Relaxed crystal structures

Sr7Ag8Mg(AsO4)8 (Cm), relaxed in HSE06:
{"group": "Cm", "cell": {"a": 14.346, "b": 12.031, "c": 11.981, "beta": 126.68}, "sites": [["Ag", "2a", 0, 0, 0], ["Ag", "2a", 0.076, 0, 0.6214], ["Ag", "2a", 0.4949, 0, 0.9842], ["Ag", "2a", 0.5791, 0, 0.6362], ["Ag", "4b", 0.2928, 0.2506, 0.4954], ["Ag", "4b", 0.3475, 0.2502, 0.1278], ["Sr", "2a", 0.2929, 0, 0.2955], ["Sr", "2a", 0.5605, 0, 0.3245], ["Sr", "2a", 0.8035, 0, 0.3039], ["Sr", "4b", 0.0563, 0.2511, 0.8263], ["Sr", "4b", 0.2919, 0.2512, 0.7977], ["Mg", "2a", 0.0546, 0, 0.3183], ["As", "2a", 0.243, 0, 0.9564], ["As", "2a", 0.3395, 0, 0.6431], ["As", "2a", 0.7512, 0, 0.9752], ["As", "2a", 0.8489, 0, 0.6664], ["As", "4b", 0.0151, 0.2429, 0.4572], ["As", "4b", 0.1042, 0.2426, 0.1671], ["O", "2a", 0.1856, 0, 0.0431], ["O", "2a", 0.1933, 0, 0.5347], ["O", "2a", 0.3892, 0, 0.0705], ["O", "2a", 0.3908, 0, 0.5483], ["O", "2a", 0.683, 0, 0.0502], ["O", "2a", 0.7044, 0, 0.5807], ["O", "2a", 0.8782, 0, 0.5503], ["O", "2a", 0.8967, 0, 0.0985], ["O", "4b", 0.1372, 0.1252, 0.2643], ["O", "4b", 0.1578, 0.3545, 0.2752], ["O", "4b", 0.1586, 0.2552, 0.5448], ["O", "4b", 0.1649, 0.2393, 0.0832], ["O", "4b", 0.1962, 0.1119, 0.8495], ["O", "4b", 0.2077, 0.3875, 0.8699], ["O", "4b", 0.3937, 0.1119, 0.751], ["O", "4b", 0.4084, 0.388, 0.7728], ["O", "4b", 0.4462, 0.1463, 0.3495], ["O", "4b", 0.4595, 0.2465, 0.0478], ["O", "4b", 0.4665, 0.3748, 0.3579], ["O", "4b", 0.484, 0.2609, 0.5729]]}

SrAgAsO4 (Pnma), relaxed in HSE06:
{"group": "Pnma", "cell": {"a": 7.219, "b": 6.12, "c": 9.709}, "sites": [["Ag", "4c", 0.2287, 0.25, 0.0683], ["Sr", "4c", 0.0039, 0.25, 0.7426], ["As", "4c", 0.2405, 0.25, 0.3984], ["O", "4c", 0.0437, 0.25, 0.4901], ["O", "4c", 0.4223, 0.25, 0.5072], ["O", "8d", 0.249, 0.0275, 0.2939]]}

Sr7Ag8In(AsO4)8 (P1), relaxed in HSE06:
{"group": "P1", "cell": {"a": 9.522, "b": 11.146, "c": 9.477, "alpha": 107.91, "beta": 73.28, "gamma": 71.79}, "sites": [["Ag", "1a", 0.7158, 0.8185, 0.0342], ["Ag", "1a", 0.3161, 0.1684, 0.9681], ["Ag", "1a", 0.2338, 0.8142, 0.5302], ["Ag", "1a", 0.8098, 0.1631, 0.443], ["Ag", "1a", 0.6883, 0.3117, -0.0028], ["Ag", "1a", 0.2483, 0.6711, 0.894], ["Ag", "1a", 0.1648, 0.3106, 0.4524], ["Ag", "1a", 0.7397, 0.6649, 0.3898], ["In", "1a", 0.9666, -0.0014, -0.0347], ["Sr", "1a", 0.2598, -0.0543, 0.19], ["Sr", "1a", 0.4501, 0.045, 0.4956], ["Sr", "1a", 0.7648, -0.0378, 0.6736], ["Sr", "1a", 0.0216, 0.4503, -0.0742], ["Sr", "1a", 0.2255, 0.5403, 0.2216], ["Sr", "1a", 0.4873, 0.4562, 0.462], ["Sr", "1a", 0.7168, 0.5323, 0.7293], ["As", "1a", 0.5448, 0.1519, 0.1835], ["As", "1a", 0.4415, 0.8345, 0.7734], ["As", "1a", 0.0446, 0.1503, 0.6916], ["As", "1a", 0.9431, 0.833, 0.2565], ["As", "1a", 0.519, 0.6519, 0.1724], ["As", "1a", 0.4349, 0.3343, 0.7448], ["As", "1a", 0.0092, 0.6561, 0.6659], ["As", "1a", 0.9485, 0.3097, 0.2356], ["O", "1a", 0.524, 0.7977, 0.8986], ["O", "1a", 0.3941, 0.2996, 0.2135], ["O", "1a", 0.6136, 0.1952, 0.3256], ["O", "1a", 0.5146, 0.6826, 0.6048], ["O", "1a", 0.4748, 0.0342, 0.2094], ["O", "1a", 0.4862, 0.9549, 0.7219], ["O", "1a", 0.2356, 0.8951, 0.8875], ["O", "1a", 0.7021, 0.0771, -0.0086], ["O", "1a", 0.0291, 0.8352, 0.3889], ["O", "1a", 0.8738, 0.3007, 0.7655], ["O", "1a", 0.1666, 0.1833, 0.7789], ["O", "1a", 1.0383, 0.6687, 0.1024], ["O", "1a", 0.994, 0.0247, 0.7324], ["O", "1a", -0.0271, 0.9505, 0.1818], ["O", "1a", 0.7453, 0.8763, 0.363], ["O", "1a", 0.1536, 0.0902, 0.4891], ["O", "1a", 0.5956, 0.1752, 0.6624], ["O", "1a", 0.3717, 0.6759, 0.1046], ["O", "1a", 0.4568, 0.8058, 0.3337], ["O", "1a", 0.3239, 0.33, 0.6358], ["O", "1a", 0.5207, 0.5228, 0.2316], ["O", "1a", 0.4969, 0.4592, 0.7338], ["O", "1a", 0.3137, 0.3766, 0.9385], ["O", "1a", 0.7046, 0.6037, 0.0269], ["O", "1a", 0.1254, 0.1967, 0.2199], ["O", "1a", 0.8621, 0.7108, 0.6051], ["O", "1a", -0.0264, 0.7861, 0.8449], ["O", "1a", 0.9004, 0.2193, 0.0914], ["O", "1a", 0.9966, 0.5186, 0.6999], ["O", "1a", -0.0276, 0.4445, 0.2026], ["O", "1a", 0.7979, 0.3756, 0.425], ["O", "1a", 0.1954, 0.6071, 0.5205]]}

SrAgAsO4 (P21), relaxed in HSE06:
{"group": "P2_1", "cell": {"a": 5.65, "b": 7.794, "c": 9.477, "beta": 90.77}, "sites": [["Ag", "2a", 0.0223, 0, 0.3249], ["Ag", "2a", 0.4713, 0.617, 0.1658], ["Sr", "2a", 0.0126, 0.2977, 0.0415], ["Sr", "2a", 0.4827, 0.7982, 0.5453], ["As", "2a", 0.0349, 0.03, 0.6704], ["As", "2a", 0.4938, 0.5466, 0.8263], ["O", "2a", 0.0798, 0.818, 0.6918], ["O", "2a", 0.115, 0.1178, 0.8281], ["O", "2a", 0.2195, 0.0849, 0.5387], ["O", "2a", 0.2483, 0.5793, 0.3716], ["O", "2a", 0.2748, 0.5376, 0.9464], ["O", "2a", 0.2757, 0.9171, 0.1313], ["O", "2a", 0.3874, 0.4871, 0.6659], ["O", "2a", 0.4014, 0.2475, 0.1861]]}

Sr7Ag8Be(AsO4)8 (P1), relaxed in HSE06:
{"group": "P1", "cell": {"a": 9.62, "b": 11.107, "c": 9.457, "alpha": 107.88, "beta": 77.83, "gamma": 70.17}, "sites": [["Ag", "1a", 0.7158, 0.8185, 0.0342], ["Ag", "1a", 0.2778, 0.185, 0.9696], ["Ag", "1a", 0.1113, 0.9133, 0.8555], ["Ag", "1a", 0.7778, 0.1802, 0.5227], ["Ag", "1a", 0.7056, 0.2955, -0.0477], ["Ag", "1a", 0.2893, 0.6655, 0.9056], ["Ag", "1a", 0.1743, 0.3049, 0.4855], ["Ag", "1a", 0.758, 0.6677, 0.39], ["Be", "1a", 0.7917, 0.1295, 0.1638], ["Sr", "1a", 0.2257, -0.0293, 0.2187], ["Sr", "1a", 0.4812, 0.0087, 0.4708], ["Sr", "1a", 0.7669, -0.0464, 0.7176], ["Sr", "1a", 0.0018, 0.4739, -0.0632], ["Sr", "1a", 0.2008, 0.5458, 0.2408], ["Sr", "1a", 0.4966, 0.4851, 0.4577], ["Sr", "1a", 0.7162, 0.5225, 0.7283], ["As", "1a", 0.5241, 0.1599, 0.1814], ["As", "1a", 0.4774, 0.841, 0.781], ["As", "1a", 0.0503, 0.1429, 0.6797], ["As", "1a", 0.9221, 0.8735, 0.2498], ["As", "1a", 0.5438, 0.6362, 0.1509], ["As", "1a", 0.4284, 0.3358, 0.7629], ["As", "1a", 0.0297, 0.6377, 0.6298], ["As", "1a", 0.9302, 0.3303, 0.2581], ["O", "1a", 0.6427, 0.7901, 0.8257], ["O", "1a", 0.3787, 0.2847, 0.1681], ["O", "1a", 0.6102, 0.2188, 0.3126], ["O", "1a", 0.4625, 0.6926, 0.6876], ["O", "1a", 0.468, 0.042, 0.2187], ["O", "1a", 0.5123, 0.9285, 0.6728], ["O", "1a", 0.3058, 0.9493, 0.937], ["O", "1a", 0.7012, 0.0816, 0.027], ["O", "1a", 0.1022, 0.8055, 0.2584], ["O", "1a", 0.9016, 0.2749, 0.6701], ["O", "1a", 0.1071, 0.2184, 0.825], ["O", "1a", 0.8993, 0.7387, 0.1318], ["O", "1a", 0.9759, 0.0361, 0.7214], ["O", "1a", -0.0793, 0.9979, 0.1773], ["O", "1a", 0.7744, 0.9609, 0.4295], ["O", "1a", 0.2009, 0.0585, 0.5034], ["O", "1a", 0.5563, 0.2118, 0.7992], ["O", "1a", 0.4339, 0.7232, 0.0667], ["O", "1a", 0.5674, 0.7522, 0.2963], ["O", "1a", 0.3584, 0.265, 0.6284], ["O", "1a", 0.4644, 0.5452, 0.2257], ["O", "1a", 0.5249, 0.4196, 0.6924], ["O", "1a", 0.2735, 0.4607, 0.9321], ["O", "1a", 0.7187, 0.5192, 0.0022], ["O", "1a", 0.0736, 0.2204, 0.2929], ["O", "1a", 0.9364, 0.6889, 0.5104], ["O", "1a", -0.0165, 0.7843, 0.7871], ["O", "1a", 0.8593, 0.2374, 0.1376], ["O", "1a", 0.9771, 0.5293, 0.6974], ["O", "1a", 0.0013, 0.4234, 0.1778], ["O", "1a", 0.7761, 0.4448, 0.4284], ["O", "1a", 0.2203, 0.547, 0.5105]]}

Sr7Ag8Sn(AsO4)8 (P1), relaxed in HSE06:
{"group": "P1", "cell": {"a": 9.815, "b": 10.971, "c": 9.768, "alpha": 105.84, "beta": 70.53, "gamma": 71.23}, "sites": [["Ag", "1a", 0.7158, 0.8185, 0.0342], ["Ag", "1a", 0.2958, 0.1928, 0.9997], ["Ag", "1a", 0.2079, 0.826, 0.5431], ["Ag", "1a", 0.7811, 0.1931, 0.4992], ["Ag", "1a", 0.6366, 0.3351, -0.0188], ["Ag", "1a", 0.2152, 0.7156, 0.929], ["Ag", "1a", 0.142, 0.3278, 0.4781], ["Ag", "1a", 0.7292, 0.7006, 0.4267], ["Sn", "1a", 0.9382, 0.069, -0.0024], ["Sr", "1a", 0.2329, -0.0299, 0.2311], ["Sr", "1a", 0.4537, 0.051, 0.4897], ["Sr", "1a", 0.7343, -0.0326, 0.7262], ["Sr", "1a", 0.007, 0.4726, -0.0443], ["Sr", "1a", 0.1856, 0.5547, 0.2587], ["Sr", "1a", 0.4996, 0.4777, 0.4632], ["Sr", "1a", 0.6806, 0.5515, 0.7603], ["As", "1a", 0.5088, 0.1716, 0.2085], ["As", "1a", 0.4462, 0.8581, 0.7903], ["As", "1a", -0.0037, 0.1725, 0.7003], ["As", "1a", 0.9341, 0.8611, 0.2867], ["As", "1a", 0.5124, 0.6655, 0.1695], ["As", "1a", 0.4045, 0.3573, 0.7961], ["As", "1a", 0.0087, 0.6606, 0.6608], ["As", "1a", 0.9117, 0.3481, 0.2886], ["O", "1a", 0.6096, 0.8105, 0.8233], ["O", "1a", 0.3442, 0.3007, 0.2258], ["O", "1a", 0.5335, 0.2288, 0.3712], ["O", "1a", 0.4208, 0.7124, 0.7198], ["O", "1a", 0.4752, 0.0292, 0.2082], ["O", "1a", 0.498, 0.9197, 0.6497], ["O", "1a", 0.2799, 0.9849, 0.9619], ["O", "1a", 0.6766, 0.1213, 0.0351], ["O", "1a", 0.0919, 0.8219, 0.3286], ["O", "1a", 0.8306, 0.3017, 0.7193], ["O", "1a", 0.0144, 0.2322, 0.8675], ["O", "1a", 0.9161, 0.7118, 0.2135], ["O", "1a", 0.9616, 0.0303, 0.6961], ["O", "1a", -0.0167, 0.9263, 0.1482], ["O", "1a", 0.7573, 0.9838, 0.4533], ["O", "1a", 0.1639, 0.1214, 0.5303], ["O", "1a", 0.5126, 0.2315, 0.8394], ["O", "1a", 0.4304, 0.7016, 0.0502], ["O", "1a", 0.4305, 0.8153, 0.3387], ["O", "1a", 0.303, 0.2949, 0.7126], ["O", "1a", 0.4756, 0.5393, 0.2216], ["O", "1a", 0.5268, 0.4077, 0.6828], ["O", "1a", 0.2566, 0.5026, 0.9679], ["O", "1a", 0.7132, 0.6056, 0.0564], ["O", "1a", 0.0152, 0.2242, 0.3344], ["O", "1a", 0.9334, 0.6924, 0.5352], ["O", "1a", -0.0783, 0.8119, 0.8276], ["O", "1a", 0.814, 0.2822, 0.1982], ["O", "1a", 0.9748, 0.5335, 0.7127], ["O", "1a", 0.0329, 0.4005, 0.1778], ["O", "1a", 0.7574, 0.4907, 0.4585], ["O", "1a", 0.2096, 0.6069, 0.5532]]}

NaSr7Ag8(AsO4)8 (Cm), relaxed in HSE06:
{"group": "Cm", "cell": {"a": 14.223, "b": 12.26, "c": 11.884, "beta": 125.48}, "sites": [["Na", "2a", 0, 0, 0], ["Ag", "2a", 0.0155, 0, 0.2899], ["Ag", "2a", 0.4355, 0, 0.673], ["Ag", "2a", 0.5195, 0, 0.3082], ["Ag", "2a", 0.937, 0, 0.6834], ["Ag", "4b", 0.2174, 0.2416, 0.1758], ["Ag", "4b", 0.3063, 0.2598, 0.8215], ["Sr", "2a", 0.2333, 0, 0.9765], ["Sr", "2a", 0.4969, 0, 0.9961], ["Sr", "2a", 0.7446, 0, 0.976], ["Sr", "4b", 0.2383, 0.2524, 0.4885], ["Sr", "4b", 0.4957, 0.2477, 0.5086], ["As", "2a", 0.1728, 0, 0.6274], ["As", "2a", 0.2867, 0, 0.3429], ["As", "2a", 0.6796, 0, 0.6401], ["As", "2a", 0.7994, 0, 0.3481], ["As", "4b", 0.0584, 0.2504, 0.8494], ["As", "4b", 0.4492, 0.2485, 0.1489], ["O", "2a", 0.1144, 0, 0.7154], ["O", "2a", 0.1402, 0, 0.2499], ["O", "2a", 0.3176, 0, 0.7438], ["O", "2a", 0.3222, 0, 0.2311], ["O", "2a", 0.6147, 0, 0.7209], ["O", "2a", 0.6552, 0, 0.2431], ["O", "2a", 0.8231, 0, 0.7618], ["O", "2a", 0.8494, 0, 0.2476], ["O", "4b", 0.0935, 0.258, 0.2418], ["O", "4b", 0.097, 0.1394, 0.9511], ["O", "4b", 0.1005, 0.363, 0.951], ["O", "4b", 0.1205, 0.2505, 0.7646], ["O", "4b", 0.1277, 0.1085, 0.5178], ["O", "4b", 0.1376, 0.39, 0.5345], ["O", "4b", 0.3408, 0.1109, 0.4468], ["O", "4b", 0.3488, 0.3892, 0.4519], ["O", "4b", 0.3902, 0.1421, 0.036], ["O", "4b", 0.403, 0.3671, 0.0589], ["O", "4b", 0.4098, 0.2426, 0.2576], ["O", "4b", 0.4131, 0.2478, 0.7312]]}

Sr7Ag8Cd(AsO4)8 (Cm), relaxed in HSE06:
{"group": "Cm", "cell": {"a": 14.396, "b": 12.158, "c": 12.037, "beta": 126.59}, "sites": [["Ag", "2a", 0, 0, 0], ["Ag", "2a", 0.0642, 0, 0.6353], ["Ag", "2a", 0.495, 0, 0.9919], ["Ag", "2a", 0.5592, 0, 0.6275], ["Ag", "4b", 0.2336, 0.2488, 0.4965], ["Ag", "4b", 0.3099, 0.2488, 0.1312], ["Sr", "2a", 0.0256, 0, 0.3094], ["Sr", "2a", 0.5228, 0, 0.3131], ["Sr", "2a", 0.7768, 0, 0.3167], ["Sr", "4b", 0.0254, 0.2498, 0.8108], ["Sr", "4b", 0.2784, 0.2497, 0.8168], ["Cd", "2a", 0.2768, 0, 0.3158], ["As", "2a", 0.2316, 0, 0.9707], ["As", "2a", 0.3233, 0, 0.6562], ["As", "2a", 0.7254, 0, 0.9603], ["As", "2a", 0.83, 0, 0.6672], ["As", "4b", 0.0808, 0.2467, 0.1671], ["As", "4b", 0.4677, 0.2468, 0.4609], ["O", "2a", 0.1783, 0, 0.5608], ["O", "2a", 0.1946, 0, 0.0799], ["O", "2a", 0.3647, 0, 0.5514], ["O", "2a", 0.3761, 0, 0.0611], ["O", "2a", 0.6825, 0, 0.0632], ["O", "2a", 0.685, 0, 0.562], ["O", "2a", 0.8702, 0, 0.059], ["O", "2a", 0.8789, 0, 0.5708], ["O", "4b", 0.1133, 0.2554, 0.5655], ["O", "4b", 0.1214, 0.2518, 0.0624], ["O", "4b", 0.1312, 0.3578, 0.2738], ["O", "4b", 0.1368, 0.1326, 0.2701], ["O", "4b", 0.1714, 0.3886, 0.8541], ["O", "4b", 0.1757, 0.1115, 0.865], ["O", "4b", 0.3769, 0.1114, 0.7623], ["O", "4b", 0.3809, 0.3886, 0.7733], ["O", "4b", 0.4152, 0.1327, 0.3578], ["O", "4b", 0.4204, 0.2522, 0.5584], ["O", "4b", 0.4209, 0.3578, 0.3542], ["O", "4b", 0.4356, 0.2554, 0.0696]]}

Sr7Ag8Cr(AsO4)8 (P1), relaxed in HSE06:
{"group": "P1", "cell": {"a": 10.068, "b": 10.704, "c": 9.758, "alpha": 107.43, "beta": 69.02, "gamma": 73.59}, "sites": [["Ag", "1a", 0.7158, 0.8185, 0.0342], ["Ag", "1a", 0.3214, 0.1499, 0.9386], ["Ag", "1a", 0.2055, 0.8204, 0.5325], ["Ag", "1a", 0.7375, 0.1942, 0.4498], ["Ag", "1a", 0.7661, 0.2977, 0.0901], ["Ag", "1a", 0.3391, 0.6919, 1.0258], ["Ag", "1a", 0.2626, 0.3205, 0.6214], ["Ag", "1a", 0.8851, 0.6564, 0.5023], ["Cr", "1a", 1.09, -0.0533, 0.0041], ["Sr", "1a", 0.2626, 0.0299, 0.293], ["Sr", "1a", 0.5591, -0.0404, 0.5064], ["Sr", "1a", 0.767, 0.0362, 0.7973], ["Sr", "1a", -0.0024, 0.5331, 0.0513], ["Sr", "1a", 0.2873, 0.4697, 0.2501], ["Sr", "1a", 0.5157, 0.5386, 0.5324], ["Sr", "1a", 0.8081, 0.4464, 0.7495], ["As", "1a", 0.5266, 0.1618, 0.2555], ["As", "1a", 0.5235, 0.8059, 0.8044], ["As", "1a", 0.0727, 0.1418, 0.7754], ["As", "1a", 0.9576, 0.8604, 0.3319], ["As", "1a", 0.5539, 0.647, 0.2387], ["As", "1a", 0.4564, 0.3523, 0.8387], ["As", "1a", 0.0578, 0.671, 0.7524], ["As", "1a", 0.9936, 0.297, 0.2878], ["O", "1a", 0.4818, 0.8466, 0.9995], ["O", "1a", 0.3612, 0.2242, 0.2407], ["O", "1a", 0.5113, 0.2922, 0.4174], ["O", "1a", 0.3682, 0.7934, 0.7849], ["O", "1a", 0.5241, 0.0186, 0.2956], ["O", "1a", 0.569, 0.9321, 0.7525], ["O", "1a", 0.1191, 1.1268, 1.1271], ["O", "1a", 0.6956, 0.1026, 0.0848], ["O", "1a", 0.0655, 0.7393, 0.3737], ["O", "1a", 0.8964, 0.2156, 0.782], ["O", "1a", 0.0832, 0.2705, 0.9133], ["O", "1a", 0.8549, 0.7903, 0.2578], ["O", "1a", 1.0675, 0.0009, 0.8221], ["O", "1a", 0.0772, 0.911, 0.2095], ["O", "1a", 0.8165, 1.0094, 0.5109], ["O", "1a", 0.2264, 0.0746, 0.5859], ["O", "1a", 0.5295, 0.2799, 0.9412], ["O", "1a", 0.388, 0.7686, 0.2627], ["O", "1a", 0.5791, 0.7126, 0.4023], ["O", "1a", 0.4334, 0.2237, 0.7121], ["O", "1a", 0.5212, 0.5023, 0.2474], ["O", "1a", 0.5682, 0.4184, 0.7348], ["O", "1a", 0.2782, 0.4942, 0.9873], ["O", "1a", 0.7174, 0.5932, 0.0607], ["O", "1a", 0.0048, 0.2848, 0.4515], ["O", "1a", 0.8952, 0.779, 0.7583], ["O", "1a", 0.0736, 0.758, 0.9162], ["O", "1a", 0.8061, 0.3411, 0.3227], ["O", "1a", 1.0286, 0.526, 0.7731], ["O", "1a", 0.0493, 0.4234, 0.2491], ["O", "1a", 0.6783, 0.638, 0.6736], ["O", "1a", 0.2217, 0.6076, 0.5716]]}
